Relaxed crystal structures

RhGeTe (Pbca), relaxed in r2SCAN:
{"group": "Pbca", "cell": {"a": 6.39, "b": 6.423, "c": 11.611}, "sites": [["Rh", "8c", 0.0035, 0.1126, 0.1105], ["Ge", "8c", 0.1549, 0.7322, 0.5699], ["Te", "8c", 0.1161, 0.5022, 0.8261]]}

PtSiSb (Pbca), relaxed in r2SCAN:
{"group": "Pbca", "cell": {"a": 6.358, "b": 6.375, "c": 11.552}, "sites": [["Pt", "8c", 0.0114, 0.1188, 0.1064], ["Si", "8c", 0.1449, 0.7344, 0.5739], ["Sb", "8c", 0.1161, 0.0066, 0.3271]]}

RhSiTe (Pbca), relaxed in r2SCAN:
{"group": "Pbca", "cell": {"a": 6.283, "b": 6.298, "c": 11.553}, "sites": [["Rh", "8c", 0.0105, 0.1172, 0.1062], ["Si", "8c", 0.1521, 0.7286, 0.5685], ["Te", "8c", 0.1129, 0.4931, 0.8268]]}

GeIrTe (Pbca), relaxed in r2SCAN:
{"group": "Pbca", "cell": {"a": 6.393, "b": 6.403, "c": 11.699}, "sites": [["Ir", "8c", 0.0045, 0.1136, 0.1105], ["Ge", "8c", 0.1539, 0.7335, 0.5693], ["Te", "8c", 0.1157, 0.4992, 0.8251]]}

RhSnTe (Pbca), relaxed in r2SCAN:
{"group": "Pbca", "cell": {"a": 6.669, "b": 6.716, "c": 11.931}, "sites": [["Rh", "8c", -0.0089, 0.1072, 0.1174], ["Sn", "8c", 0.1616, 0.7354, 0.5722], ["Te", "8c", 0.1198, 0.516, 0.8235]]}

PtGeSb (Pbca), relaxed in r2SCAN:
{"group": "Pbca", "cell": {"a": 6.46, "b": 6.494, "c": 11.625}, "sites": [["Pt", "8c", 0.0034, 0.1135, 0.1111], ["Ge", "8c", 0.1455, 0.7414, 0.5751], ["Sb", "8c", 0.1187, 0.5036, 0.8264]]}
